Relaxed structures: amorphous SiO2/HfO2 with an oxide layer of 75% La and 25% Cs

Each slab has the added oxide between SiO2 below and HfO2 above. Learned potentials melted, quenched and relaxed it. DFT then relaxed only its middle, for up to 12 steps.

A slab (Cs2Hf24La6O106Si24), relaxed in r2SCAN:
162
Lattice="10.5 0 0 0 10.5 0 0 0 30" pbc="T T F"
O 8.038 7.598 5.384
O 9.515 9.741 5.406
O 1.297 8.131 5.469
O 1.598 0.231 5.634
O 1.614 5.299 5.587
O 8.597 4.931 5.769
O 2.584 2.646 5.883
O 6.602 9.758 5.863
Si 8.099 9.102 6.013
Si 0.568 9.525 5.967
O 4.185 0.449 6.344
Si 8.619 6.443 6.348
Si 1.216 6.733 6.31
O 0.085 3.268 6.381
Si 1.607 3.85 6.391
Si 2.69 1.112 6.466
O 10.165 6.702 6.749
Si 9.147 3.828 6.845
O 7.977 2.748 7.011
Si 5.559 10.349 7.002
O 2.138 6.81 7.645
O 8.351 9.051 7.625
O 0.426 9.484 7.593
O 6.371 1.012 7.75
O 7.773 6.522 7.72
O 2.039 4.202 7.91
O 2.243 1.185 8.036
O 9.152 0.88 8.211
Si 7.746 1.691 8.206
O 5.19 9.317 8.234
O 9.245 4.48 8.353
Si 9.56 9.828 8.381
Si 2.451 5.575 8.658
Si 8.066 5.465 8.901
O 4.051 5.562 8.903
O 6.657 4.666 8.98
O 2.76 9.744 9.543
Si 2.605 0.884 9.574
Si 4.362 9.611 9.576
O 4.528 0.83 9.747
O 7.174 2.018 9.741
Si 5.228 4.905 9.8
O 9.755 9.482 9.943
O 1.839 5.811 10.129
O 8.922 6.021 10.139
O 4.918 3.375 10.297
Si 5.691 1.932 10.481
O 7.007 7.612 10.527
O 1.997 1.682 10.724
O 4.719 8.662 10.794
O 5.238 5.909 11.092
Si 8.214 6.852 11.301
O 1.036 8.039 11.3
Si 5.647 7.468 11.423
Si 10.251 8.988 11.411
Si 1.495 6.484 11.593
O 5.689 1.404 11.97
O 9.082 8.015 12.01
O 0.431 5.534 12.3
O 7.772 5.882 12.474
O 10.31 10.154 12.527
O 2.835 6.61 12.552
Cs 2.906 3.293 12.775
O 8.833 1.9 12.855
O 5.941 7.926 12.928
La 9.333 4.159 13.196
Si 9.218 0.499 13.469
O 3.369 9.05 13.648
La 5.353 10.238 13.61
Si 2.935 7.506 13.954
O 8.025 10.033 14.028
La 7.953 7.488 14.332
O 1.474 7.646 14.643
O 10.149 0.746 14.855
O 0.135 3.352 14.951
O 8.489 5.449 15.044
O 3.973 6.839 15.037
O 3.379 0.898 15.273
La 1.586 9.759 15.428
Si 10 2.153 15.781
O 5.848 0.428 15.858
O 8.403 2.245 16.11
O 6.664 8.213 16.116
Cs 2.553 4.281 16.414
Si 4.333 0.336 16.471
Hf 4.933 7.391 16.725
O 3.892 9.255 16.666
La 7.625 4.458 16.845
La 7.942 10.342 16.795
O 10.275 9.112 16.936
O 5.452 5.411 16.979
O 0.256 1.797 17.154
O 4.183 1.136 17.856
O 9.125 4.363 18.637
O 4.035 7.003 18.558
O 6.774 0.644 18.73
O 6.763 6.795 18.759
O 1.378 7.122 18.845
Hf 0.269 8.922 18.828
O 1.506 0.167 18.896
O 4.032 3.727 18.924
O 6.572 3.678 18.915
O 1.167 3.745 19.09
Hf 0.246 1.835 19.174
Hf 5.283 2.072 19.221
Hf 5.237 5.447 19.15
O 9.38 10.398 19.227
O 9.423 7.494 19.384
Hf 0.009 5.619 19.485
O 9.111 2.141 20.334
Hf 2.829 7.301 20.334
Hf 7.82 0.37 20.416
Hf 7.976 3.822 20.43
Hf 7.75 7.14 20.419
O 3.866 9.017 20.41
Hf 2.728 0.083 20.525
Hf 2.687 3.733 20.465
O 3.862 1.812 20.597
O 3.826 5.531 20.668
O 1.356 1.925 20.91
O 6.595 2.015 20.939
O 6.528 5.421 20.91
O 9.104 5.471 20.906
O 1.3 8.94 20.874
O 7.078 9.011 20.85
O 1.358 5.475 20.959
O 2.527 0.221 22.578
O 7.777 0.221 22.582
O 2.525 3.721 22.58
O 7.777 3.721 22.584
O 2.527 7.221 22.577
O 7.779 7.22 22.583
O 5.249 0.221 22.775
O 10.498 0.221 22.771
O 5.247 3.719 22.774
O 10.497 3.722 22.775
O 5.251 7.22 22.774
O 10.498 7.222 22.774
Hf 1.113 1.972 23.061
Hf 6.364 1.971 23.067
Hf 1.112 5.473 23.061
Hf 6.364 5.469 23.065
Hf 1.114 8.971 23.059
Hf 6.365 8.971 23.064
Hf 3.777 0.219 24.164
Hf 9.03 0.22 24.165
Hf 3.776 3.719 24.165
Hf 9.027 3.72 24.168
Hf 3.777 7.22 24.161
Hf 9.028 7.221 24.167
O 2.482 1.973 24.536
O 7.733 1.973 24.542
O 2.481 5.475 24.535
O 7.731 5.472 24.541
O 2.482 8.974 24.534
O 7.733 8.973 24.54
O 4.924 1.97 24.591
O 10.175 1.969 24.588
O 4.922 5.469 24.587
O 10.174 5.471 24.589
O 4.924 8.969 24.587
O 10.175 8.971 24.587

A slab (Cs2Hf24La6O106Si24), relaxed in r2SCAN:
162
Lattice="10.5 0 0 0 10.5 0 0 0 30" pbc="T T F"
O 3.55 8.438 5.295
O 6.117 7.909 5.357
O 8.722 7.001 5.528
O 0.806 8.001 5.49
O 2.307 5.9 5.737
Si 2.321 7.546 5.918
O 5.354 0.035 5.955
O 6.654 5.325 5.998
Si 4.986 8.916 5.982
Si 7.18 6.887 6.088
O 6.625 2.439 6.359
Si 10.06 7.42 6.394
O 7.717 10.283 6.823
Si 6.469 0.862 6.88
O 0.992 3.598 6.931
Si 6.401 3.985 6.94
Si 1.484 5.181 6.985
O 0.138 6.085 7.155
O 9.618 8.591 7.446
O 4.889 4.062 7.51
O 2.421 7.739 7.532
O 7.299 7.582 7.573
O 4.834 8.659 7.588
Si 8.091 9.01 7.811
O 7.447 4.266 8.14
O 2.571 5.163 8.211
Si 1.266 2.675 8.265
O 0.709 1.144 8.378
Si 3.432 8.661 8.383
O 2.777 10.134 8.375
O 6.251 1.048 8.504
O 2.889 2.609 8.457
Si 3.678 4.028 8.577
O 7.689 9.492 9.306
Si 1.678 0.284 9.384
O 0.426 3.364 9.412
Si 7.675 4.79 9.69
O 3.639 7.885 9.754
Si 6.94 0.349 9.853
O 9.24 5.116 10.096
O 6.838 6.11 10.12
O 3.909 4.248 10.168
O 0.954 9.582 10.227
O 8.198 1.211 10.486
O 2.318 1.158 10.562
O 7.215 3.576 10.681
Si 10.4 4.133 10.678
O 5.83 0.265 11.016
O 1.271 4.756 11.309
Si 3.868 7.615 11.298
Si 2.937 4.668 11.447
Si 8.095 2.472 11.497
Si 6.742 6.775 11.63
O 9.626 3.12 11.739
O 5.423 7.768 11.654
O 3.316 6.197 11.828
Si 1.279 9.277 11.785
La 4.009 1.494 11.905
O 8.039 7.718 11.925
O 2.868 8.716 12.02
O 0.213 8.124 12.169
O 3.303 3.622 12.586
O 6.599 5.638 12.727
O 7.423 2.144 12.929
Si 9.246 8.185 12.903
O 1.305 10.375 12.97
O 8.906 9.658 13.471
O 4.189 0.723 14.143
O 9.501 7.096 14.079
La 6.696 10.445 14.148
La 6.615 4.138 14.363
Cs 1.187 4.863 14.37
La 10.361 0.917 14.536
La 2.844 8.991 14.644
O 5.358 8.468 14.654
O 8.459 5.046 15.349
Si 8.879 6.583 15.498
O 8.367 0.959 15.6
O 5.556 5.885 15.598
O 4.793 3.258 15.665
Si 5.956 7.438 15.753
O 7.601 7.588 15.799
O 1.847 2.02 15.889
O 0.545 9.888 16.04
Hf 3.93 1.502 16.062
O 2.629 7.399 16.264
O 5.857 0.654 16.36
O 3.388 10.043 16.545
O 10.043 6.758 16.62
O 1.868 4.691 17.198
O 5.426 7.853 17.24
La 4.314 4.793 17.349
Hf 7.499 0.824 17.428
Si 0.443 9.935 17.657
Hf 1.409 2.718 17.822
Hf 1.157 6.503 17.776
Hf 3.664 8.529 17.793
O 3.505 2.561 18.112
O 9.354 10.155 18.125
O 7.208 2.55 18.24
O 1.348 8.66 18.264
O 1.272 0.658 18.402
O 9.994 3.168 18.365
O 3.135 6.654 18.675
Cs 7.729 6.729 18.954
O 6.915 10.231 19.057
O 3.913 9.911 19.291
O 0.19 5.79 19.371
O 5.239 4.205 19.632
O 1.567 3.221 19.811
Hf 6.818 2.934 20.119
Hf 10.196 4.048 20.075
O 5.29 7.924 20.213
Hf 2.01 10.073 20.222
Hf 3.61 2.972 20.325
Hf 8.832 10.125 20.311
O 0.169 9.604 20.407
O 5.306 1.589 20.542
Hf 5.602 9.914 20.522
O 8.197 4.354 20.639
Hf 3.811 6.7 20.58
O 8.086 1.401 20.91
O 2.649 1.266 21.005
O 3.057 4.852 20.999
O 2.637 8.252 20.976
O 7.714 8.709 20.983
O 4.106 3.109 22.597
O 9.355 3.106 22.596
O 4.107 6.598 22.596
O 9.356 6.603 22.595
O 4.11 10.099 22.591
O 9.362 10.101 22.595
O 1.576 3.102 22.786
O 6.827 3.103 22.79
O 1.578 6.601 22.787
O 6.828 6.601 22.792
O 1.582 10.102 22.794
O 6.833 10.1 22.784
Hf 2.693 1.353 23.076
Hf 7.945 1.353 23.072
Hf 2.697 4.852 23.078
Hf 7.946 4.852 23.078
Hf 2.697 8.35 23.074
Hf 7.948 8.351 23.077
Hf 0.108 3.102 24.18
Hf 5.359 3.102 24.183
Hf 0.11 6.601 24.181
Hf 5.359 6.6 24.183
Hf 0.109 10.101 24.183
Hf 5.362 10.099 24.175
O 4.062 1.354 24.547
O 9.31 1.355 24.548
O 4.066 8.352 24.546
O 6.503 1.349 24.597
O 1.253 1.353 24.605
O 1.257 4.849 24.604
O 6.507 4.848 24.608
O 4.063 4.859 24.556
O 9.314 4.859 24.553
O 1.258 8.349 24.604
O 6.508 8.353 24.604
O 9.316 8.354 24.553

A slab (Cs2Hf24La6O106Si24), relaxed in r2SCAN:
162
Lattice="10.5 0 0 0 10.5 0 0 0 30" pbc="T T F"
O 10.174 3.996 5.412
O 0.719 6.55 5.48
O 10.313 9.225 5.573
O 7.575 3.194 5.714
O 9.475 1.37 5.804
O 2.319 4.42 5.791
O 6.128 1.006 5.89
Si 0.816 5 6.045
Si 9.132 2.937 6.121
O 4.923 3.544 6.065
Si 0.765 8.012 6.184
O 2.261 8.677 6.244
O 4.152 6.164 6.333
Si 6.217 2.586 6.391
Si 10.264 0.127 6.457
O 5.412 8.695 6.467
O 3.888 0.28 6.644
Si 3.755 4.588 6.564
O 1.303 0.606 6.673
Si 5.433 10.312 6.785
Si 2.505 10.096 7.046
Si 4.936 7.294 7.21
O 0.504 5.069 7.643
O 9.269 3.171 7.725
O 6.242 6.45 7.657
O 0.287 7.834 7.728
O 9.679 10.195 7.92
O 6.409 2.52 8.017
O 3.454 4.271 8.127
O 8.171 8.088 8.078
O 6.099 10.469 8.268
Si 9.75 4.507 8.51
O 4.032 7.667 8.514
Si 9.619 8.668 8.478
O 8.523 5.543 8.636
Si 7.463 6.754 8.649
O 2.544 9.824 8.638
Si 6.594 1.3 9.078
Si 3.487 8.806 9.608
Si 3.793 4.38 9.746
O 7.988 1.289 9.875
Cs 0.452 1.348 10.026
O 10.178 4.096 9.985
O 3.244 5.846 9.983
O 9.585 8.798 10.127
O 7.033 6.91 10.173
O 5.319 4.27 10.301
O 5.724 1.533 10.414
O 4.497 9.678 10.432
O 2.851 3.449 10.782
O 2.556 8.075 10.764
O 0.75 6.302 10.867
Si 2.337 6.529 11.095
Si 10.362 5.032 11.292
Si 7.173 1.435 11.443
Si 7.627 6.524 11.616
O 7.384 3.103 11.667
Si 9.063 9.156 11.66
Si 6.05 4.071 11.8
O 8.969 5.642 11.774
O 8.226 0.032 11.893
La 3.908 0.892 11.951
O 1.83 0.083 12.11
O 7.973 7.995 12.244
Si 2.324 3.956 12.334
O 0.651 4.09 12.33
O 6.52 5.596 12.318
O 2.699 5.603 12.447
O 10.273 9.078 12.699
O 6.231 1.077 12.751
O 5.03 3.556 12.888
Si 0.893 10.142 13.337
O 2.616 2.808 13.375
O 4.308 9.847 13.802
La 6.613 9.687 13.919
O 0.194 0.885 14.043
O 1.766 9.238 14.425
Si 3.229 9.721 15.046
La 4.832 2.758 15.113
Cs 8.213 5.765 15.469
O 3.111 0.758 15.616
O 6.688 0.941 15.567
La 1.16 2.296 15.594
O 7.855 8.931 15.72
O 2.974 3.971 15.803
O 3.74 8.482 15.996
La 2.373 5.989 16.168
O 5.665 4.502 16.484
O 0.337 4.689 16.503
Hf 8.039 0.068 16.713
O 9.824 1.035 16.762
La 5.054 8.241 18.006
O 3.922 6.089 18.185
O 1.337 6.631 18.227
O 6.577 10.236 18.181
O 1.177 2.685 18.253
Hf 5.139 4.351 18.349
O 3.908 2.71 18.405
O 9.237 6.374 18.439
O 6.437 2.659 18.456
O 9.167 2.957 18.507
Hf 10.467 4.543 18.453
O 9.075 9.708 18.473
O 1.098 9.794 18.463
O 3.89 10.091 18.5
Hf 10.442 1.08 18.725
Hf 0.034 8.103 18.897
Hf 5.198 1.123 18.963
O 6.679 4.901 19.557
O 6.776 7.987 19.661
Hf 2.506 2.849 19.916
Hf 7.815 2.889 19.946
O 1.402 4.63 19.908
Hf 2.679 6.336 19.908
Hf 7.96 6.354 20.011
Hf 2.526 9.842 19.98
Hf 7.726 9.799 19.986
O 1.412 1.104 20.221
O 9.127 1.101 20.339
O 3.893 8.049 20.281
O 1.383 8.05 20.335
O 6.612 1.023 20.396
O 3.91 4.573 20.372
O 3.893 1.147 20.503
O 9.115 4.599 20.454
O 9.196 8.115 20.479
O 2.758 2.852 22.081
O 8.009 2.854 22.086
O 2.75 6.337 22.084
O 8 6.338 22.086
O 2.757 9.841 22.083
O 8.009 9.841 22.084
O 0.032 2.843 22.276
O 5.283 2.847 22.279
O 0.026 6.34 22.281
O 5.276 6.346 22.285
O 0.033 9.838 22.273
O 5.279 9.842 22.28
Hf 4.168 1.096 22.568
Hf 9.419 1.09 22.566
Hf 4.162 4.594 22.571
Hf 9.409 4.59 22.572
Hf 4.162 8.093 22.572
Hf 9.414 8.089 22.569
Hf 1.5 2.843 23.664
Hf 6.751 2.846 23.669
Hf 1.495 6.338 23.668
Hf 6.746 6.343 23.672
Hf 1.499 9.838 23.664
Hf 6.749 9.843 23.666
O 2.79 1.095 24.032
O 8.042 1.095 24.033
O 2.786 4.592 24.042
O 8.036 4.594 24.047
O 2.787 8.091 24.039
O 8.039 8.091 24.037
O 0.352 1.088 24.091
O 5.602 1.094 24.094
O 0.345 4.59 24.098
O 5.595 4.594 24.1
O 0.348 8.091 24.096
O 5.598 8.098 24.102

A slab (Cs2Hf24La6O106Si24), relaxed in r2SCAN:
162
Lattice="10.5 0 0 0 10.5 0 0 0 30" pbc="T T F"
O 3.506 0.895 5.262
O 6.03 0.002 5.389
O 0.724 1.404 5.412
O 8.492 1.073 5.49
O 3.828 8.836 5.701
Si 4.524 10.298 5.925
Si 2.151 1.126 6.145
Si 7.138 0.727 6.335
Si 9.848 1.529 6.269
O 7.426 4.479 6.318
O 1.508 7.546 6.262
O 4.62 3.964 6.374
O 1.972 4.996 6.471
O 9.909 5.659 6.552
O 9.697 3.078 6.676
Si 2.565 8.672 6.745
O 6.497 2.115 6.905
Si 0.924 6.165 6.936
O 1.912 10.171 6.867
O 2.488 2.455 7.041
Si 6.124 3.7 6.977
Si 3.104 3.962 7.041
Si 8.919 4.444 7.024
O 7.571 10.186 7.518
O 4.598 0.019 7.563
O 9.974 0.565 7.582
O 3.237 8.404 8.22
Si 8.942 10.105 8.4
O 6.092 4.233 8.52
O 3.309 4.565 8.506
O 0.801 6.593 8.505
O 8.658 4.427 8.643
O 9.435 8.549 8.635
Si 4.135 9.627 8.848
Si 10.367 7.481 9.508
Si 7.299 4.541 9.562
O 8.889 0.341 9.813
Cs 0.285 2.732 10.028
Si 3.224 4.975 10.108
O 7.039 6.031 10.181
O 9.53 6.47 10.37
O 0.893 8.278 10.519
O 4.653 5.522 10.563
O 2.186 6.066 10.632
O 7.33 3.412 10.747
O 6.598 0.135 10.894
O 2.885 3.641 10.96
O 4.323 1.631 11.246
Si 5.827 6.355 11.22
Si 8.202 0.11 11.267
Si 1.679 7.295 11.609
O 5.459 7.871 11.58
Si 5.423 0.647 11.891
O 8.665 1.554 11.99
O 8.655 9.339 12.044
Si 7.453 2.613 12.195
Si 3.674 2.843 12.158
O 2.959 8.1 12.2
La 8.942 7.142 12.479
O 4.873 3.843 12.707
O 6.418 5.883 12.667
O 6.289 1.663 12.836
O 0.709 6.813 12.773
Si 4.428 8.43 12.765
O 4.709 10.018 12.753
O 7.565 3.768 13.316
O 2.826 2.397 13.401
Si 6.089 4.532 13.525
O 4.689 7.872 14.249
Cs 10.435 2.424 14.511
O 8.939 7.359 14.732
O 5.738 4.756 15.033
O 1.9 4.736 15.433
La 3.584 3.353 15.589
O 10.493 9.397 15.697
O 7.752 9.585 15.712
Si 9.064 8.66 15.759
Si 4.421 8.312 15.868
O 7.996 1.758 16.032
O 4.744 9.916 15.998
La 0.583 6.23 16.123
O 2.837 8.051 16.195
O 9.318 4.671 16.439
Hf 6.528 0.531 16.491
La 7.388 5.748 16.496
O 2.175 2.005 16.75
O 5.377 2.207 16.75
O 5.448 7.487 16.843
La 1.927 10.182 16.864
O 9.022 7.683 17.087
La 9.039 2.496 18.124
O 6.93 0.917 18.4
O 0.517 1.026 18.465
O 0.514 3.742 18.646
O 3.77 3.702 18.641
O 7.03 3.779 18.57
O 0.443 6.439 18.64
O 3.753 1.122 18.697
O 7.284 6.42 18.707
O 3.713 6.448 18.786
O 0.447 8.941 18.769
O 3.663 8.972 18.774
Hf 2.061 2.393 18.922
Hf 5.424 2.403 18.916
O 7.277 8.875 18.872
Hf 5.484 7.639 19.015
Hf 9.05 7.693 19.105
Hf 2.083 7.598 19.285
O 8.979 0.929 20.151
Hf 0.305 4.979 20.229
Hf 7.276 4.978 20.229
Hf 7.262 10.341 20.244
Hf 0.252 10.398 20.221
Hf 3.783 5.017 20.251
Hf 3.78 10.342 20.296
O 9.078 6.171 20.436
O 2.003 0.978 20.493
O 5.55 1 20.485
O 5.546 6.18 20.465
O 9.028 3.72 20.64
O 2.077 3.651 20.692
O 5.503 3.662 20.678
O 2.017 6.169 20.663
O 5.46 8.928 20.692
O 9.094 8.962 20.724
O 2.059 8.94 20.793
O 0.289 4.831 22.377
O 3.774 4.832 22.378
O 7.279 4.831 22.373
O 0.288 10.082 22.381
O 3.783 10.08 22.385
O 7.287 10.081 22.387
O 0.288 2.305 22.58
O 3.786 2.304 22.578
O 7.29 2.306 22.575
O 0.282 7.556 22.573
O 3.782 7.555 22.579
O 7.283 7.555 22.57
Hf 2.037 3.422 22.866
Hf 5.536 3.421 22.859
Hf 9.04 3.42 22.862
Hf 2.032 8.673 22.866
Hf 5.534 8.672 22.869
Hf 9.034 8.673 22.865
Hf 0.288 0.833 23.969
Hf 3.788 0.835 23.969
Hf 7.289 0.838 23.969
Hf 0.282 6.087 23.962
Hf 3.78 6.083 23.963
Hf 7.281 6.085 23.958
O 2.033 4.793 24.339
O 5.529 4.792 24.328
O 9.033 4.794 24.329
O 2.035 10.042 24.341
O 5.536 10.043 24.342
O 9.041 10.042 24.339
O 2.039 1.984 24.396
O 5.54 1.985 24.388
O 9.037 1.985 24.396
O 2.029 7.235 24.392
O 5.534 7.232 24.391
O 9.03 7.235 24.39

A slab (Cs2Hf24La6O106Si24), relaxed in r2SCAN:
162
Lattice="10.5 0 0 0 10.5 0 0 0 29" pbc="T T F"
O 3.889 1.062 5.146
O 4.682 3.587 5.061
O 5.248 6.187 5.139
O 7.399 4.626 5.173
O 4.439 8.883 5.236
O 2.062 2.992 5.498
O 0.279 1.008 5.578
Si 5.783 4.693 5.557
O 9.86 3.636 5.75
Si 3.622 2.554 5.785
O 8.658 9.953 5.834
O 9.553 6.292 5.907
Si 5.192 7.603 5.934
Si 4.602 10.347 5.943
O 6.201 0.14 6.11
Si 0.587 2.57 6.07
Si 8.778 4.847 6.074
O 6.732 8.081 6.211
O 0.325 8.695 6.345
Si 10.162 10.208 6.375
Si 7.301 9.563 6.613
Si 10.303 7.266 6.999
O 5.727 4.439 7.149
O 4.367 7.405 7.304
O 3.867 2.398 7.404
O 4.069 10.345 7.488
O 8.222 4.952 7.62
O 1.017 6.368 7.615
O 0.714 2.523 7.686
O 10.142 0.188 7.93
O 9.318 7.638 8.243
O 7.586 9.566 8.216
Si 6.739 4.906 8.307
Si 4.22 1.172 8.43
Si 10.347 1.604 8.697
Si 4.479 6.776 8.777
O 1.946 8.328 8.812
O 3.197 5.833 8.979
O 5.958 6.175 8.974
Si 1.781 6.703 8.996
O 8.956 2.336 9.056
Si 8.606 8.721 9.212
O 5.348 1.764 9.402
O 3.252 0.357 9.546
O 6.938 3.928 9.562
O 4.19 8.137 9.774
Si 2.93 9.232 9.773
O 0.574 1.184 10.099
O 9.75 9.454 10.08
Si 8.079 3.015 10.248
O 7.637 8.048 10.314
O 1.128 6.203 10.365
O 5.97 10.082 10.536
Si 5.869 1.144 10.847
Si 0.38 10.242 10.931
O 1.868 9.461 11.032
O 7.303 1.869 11.107
Cs 2.838 3.288 11.192
O 8.985 3.921 11.212
Si 6.697 8.922 11.386
Si 1.125 6.264 12.029
O 4.863 1.386 12.071
O 5.851 7.819 12.137
O 0.644 4.711 12.428
O 0.055 7.373 12.425
O 7.751 9.581 12.42
O 10.49 10.39 12.456
Si 9.751 3.866 12.67
O 2.524 6.603 12.747
La 8.271 7.259 13.096
O 9.801 2.428 13.283
O 6.553 5.418 13.643
Si 4.601 0.985 13.698
O 8.977 4.829 13.743
La 1.338 9.09 13.801
O 3.531 10.283 13.894
La 4.721 6.853 13.967
La 8.529 0.585 14.086
O 4.143 2.421 14.34
O 6.017 0.58 14.379
Si 7.59 4.719 14.652
O 9.658 8.089 14.839
O 6.908 7.94 14.921
O 7.103 3.244 15.091
O 0.232 0.081 15.204
O 4.34 5.097 15.662
Hf 5.214 3.272 15.836
Cs 0.952 4.465 15.757
O 7.975 5.607 15.95
O 4.163 7.776 16.018
Hf 8.392 7.972 16.285
La 5.282 9.843 16.413
O 7.754 9.983 16.41
Hf 0.525 0.313 17.088
O 5.195 1.824 17.149
O 1.564 2.026 17.117
Hf 4.414 6.313 17.387
O 5.821 4.557 17.647
O 2.526 5.89 17.678
O 6.462 7.218 17.74
O 9.28 6.669 17.767
O 9.785 9.182 17.763
O 2.375 10.253 17.799
O 9.458 1.413 17.852
Hf 7.651 5.423 18.07
Hf 8.146 10.344 18.427
O 6.203 9.894 18.577
O 8.21 3.697 18.849
O 4.284 8.187 18.849
Hf 2.311 1.876 18.926
O 3.551 3.397 19.025
La 5.781 2.691 19.286
O 0.917 3.43 19.327
Hf 2.356 5.035 19.434
Hf 9.904 7.634 19.43
Hf 2.834 9.337 19.479
Hf 9.637 2.514 19.593
Hf 6.232 8.052 19.608
O 1.105 8.513 19.569
O 8.139 8.732 19.667
O 3.872 0.707 19.862
O 0.695 0.928 19.861
O 7.861 1.228 19.916
O 4.17 5.883 19.877
O 7.541 6.277 19.902
O 0.602 6.016 19.952
O 2.464 4.544 21.527
O 5.963 4.544 21.526
O 9.458 4.546 21.529
O 2.474 9.794 21.523
O 5.975 9.794 21.528
O 9.469 9.796 21.524
O 2.466 1.824 21.717
O 5.968 1.822 21.724
O 9.466 1.826 21.721
O 2.467 7.073 21.721
O 5.97 7.073 21.723
O 9.469 7.074 21.722
Hf 0.716 0.711 22.003
Hf 4.217 0.71 22.007
Hf 7.718 0.709 22.01
Hf 0.716 5.96 22.01
Hf 4.217 5.96 22.008
Hf 7.717 5.959 22.011
Hf 2.464 3.295 23.11
Hf 5.964 3.297 23.112
Hf 9.464 3.296 23.114
Hf 2.47 8.548 23.109
Hf 5.972 8.547 23.113
Hf 9.47 8.547 23.11
O 0.716 2.148 23.534
O 7.715 2.149 23.538
O 4.212 2.152 23.533
O 0.709 4.591 23.483
O 4.213 4.595 23.484
O 7.707 4.591 23.487
O 0.721 7.401 23.537
O 4.219 7.403 23.533
O 7.721 7.399 23.538
O 0.72 9.843 23.476
O 4.222 9.845 23.484
O 7.723 9.843 23.486

A slab (Cs2Hf24La6O106Si24), relaxed in r2SCAN:
162
Lattice="10.5 0 0 0 10.5 0 0 0 30" pbc="T T F"
O 6.951 3.549 5.315
O 6.337 0.711 5.385
O 8.089 6.135 5.641
O 4.456 2.57 5.686
O 9.718 8.455 5.698
Si 6.037 2.273 5.827
O 1.895 8.942 5.849
O 7.079 8.586 5.867
O 0.237 0.528 5.992
Si 8.378 7.651 6.233
O 2.039 2.406 6.322
Si 7.242 4.876 6.287
Si 0.393 9.435 6.291
Si 6.135 9.835 6.306
O 3.613 6.975 6.377
O 4.548 9.423 6.357
O 5.799 5.492 6.681
Si 3.227 8.515 6.704
O 9.952 2.892 6.813
Si 0.662 1.818 6.898
Si 3.451 2.865 6.941
O 3.433 4.455 7.223
Si 4.321 5.8 7.247
O 6.229 2.314 7.424
O 8.01 4.345 7.632
O 8.595 7.397 7.82
O 6.647 10.227 7.804
O 0.296 9.447 7.904
Si 8.977 3.139 8.096
O 2.76 8.645 8.278
Si 6.831 1.205 8.425
O 3.767 2.085 8.359
O 0.946 1.65 8.509
O 8.358 1.677 8.527
O 4.397 6.359 8.744
Si 1.286 8.733 8.966
O 0.512 7.299 9.142
Si 9.335 7.443 9.268
O 9.803 3.444 9.489
O 6.044 1.593 9.79
Si 4.542 2.314 9.773
Si 0.635 2.51 9.838
O 4.846 3.92 9.983
O 9.003 8.879 9.962
Si 4.661 5.57 10.165
O 8.623 6.304 10.196
O 1.322 9.669 10.243
O 1.789 3.542 10.277
O 3.68 1.462 10.812
O 5.984 6.215 10.869
O 0.2 1.464 11.026
O 3.235 5.693 10.977
O 3.958 9.178 11.276
Si 2.292 4.483 11.52
Si 7.554 6.403 11.459
Si 8.613 9.307 11.495
Si 0.797 10.47 11.52
O 7.859 0.197 11.629
Si 3.655 0.109 11.778
La 8.147 2.461 11.837
O 7.807 7.962 12.043
O 10.108 9.607 12.229
O 0.977 4.878 12.397
O 2.083 0.234 12.457
O 3.244 3.626 12.5
O 7.765 5.306 12.588
O 4.698 0.474 12.982
O 6.417 2.615 13.176
O 9.594 3.22 13.548
Cs 5.188 8.05 13.602
Si 0.332 4.238 13.781
Si 5.43 1.567 13.897
Si 3.178 3.643 14.118
O 1.578 3.345 14.491
O 4.13 2.41 14.575
O 3.594 5.063 14.729
O 10.364 5.368 14.817
Cs 1.461 9.029 15.022
O 6.126 0.847 15.148
La 7.839 4.708 15.15
O 5.846 4.138 16.226
O 10.062 0.217 16.531
La 0.529 2.116 16.737
Hf 4.2 5.194 16.668
O 8.284 6.545 16.666
O 2.914 0.419 16.905
La 5.009 1.807 16.875
O 9.084 3.799 16.983
O 2.395 6.464 17.035
La 0.163 5.976 17.095
O 3.261 3.391 17.179
O 4.902 7.011 17.284
La 8.539 10.309 18.162
O 6.83 1.989 18.613
Hf 7.841 6.836 18.559
Hf 3.455 7.316 18.593
O 9.519 1.864 18.663
O 1.211 4.509 18.677
O 6.926 8.616 18.675
O 1.78 8.69 18.689
Hf 2.767 0.009 18.782
O 6.749 5.078 18.783
O 1.571 1.736 18.881
Hf 8.304 3.521 18.938
O 3.903 5.215 18.884
O 9.6 8.011 18.865
O 4.312 9.229 19.115
O 4.151 1.499 19.215
Hf 2.934 3.396 19.225
O 9.278 5.46 19.211
Hf 0.454 8.682 20.242
Hf 5.819 8.639 20.34
O 9.699 10.326 20.265
Hf 0.177 1.593 20.37
Hf 5.785 1.869 20.375
Hf 0.329 4.971 20.412
Hf 5.496 5.247 20.355
O 4.463 7.047 20.418
O 9.593 3.347 20.605
O 4.459 3.501 20.616
O 1.273 6.839 20.736
O 6.984 3.467 20.82
O 6.99 6.918 20.77
O 1.71 10.405 20.769
O 6.589 10.498 20.804
O 1.678 3.403 20.898
O 0.47 1.676 22.482
O 5.719 1.676 22.488
O 0.47 5.177 22.483
O 5.72 5.176 22.489
O 0.471 8.675 22.484
O 5.721 8.675 22.488
O 2.997 1.671 22.684
O 8.245 1.671 22.684
O 2.998 5.171 22.682
O 8.246 5.172 22.683
O 2.999 8.671 22.68
O 8.248 8.67 22.684
Hf 1.885 3.421 22.967
Hf 7.134 3.421 22.972
Hf 1.885 6.921 22.966
Hf 7.134 6.921 22.972
Hf 1.886 10.421 22.967
Hf 7.135 10.42 22.973
Hf 4.47 1.67 24.073
Hf 9.723 1.67 24.068
Hf 4.47 5.17 24.072
Hf 9.722 5.171 24.069
Hf 4.47 8.669 24.071
Hf 9.723 8.669 24.07
O 0.517 3.422 24.439
O 5.766 3.423 24.446
O 0.518 6.924 24.441
O 5.766 6.924 24.446
O 0.517 10.425 24.44
O 5.766 10.423 24.445
O 3.325 3.422 24.494
O 8.577 3.421 24.494
O 3.324 6.921 24.494
O 8.577 6.92 24.497
O 3.325 10.421 24.495
O 8.577 10.42 24.496
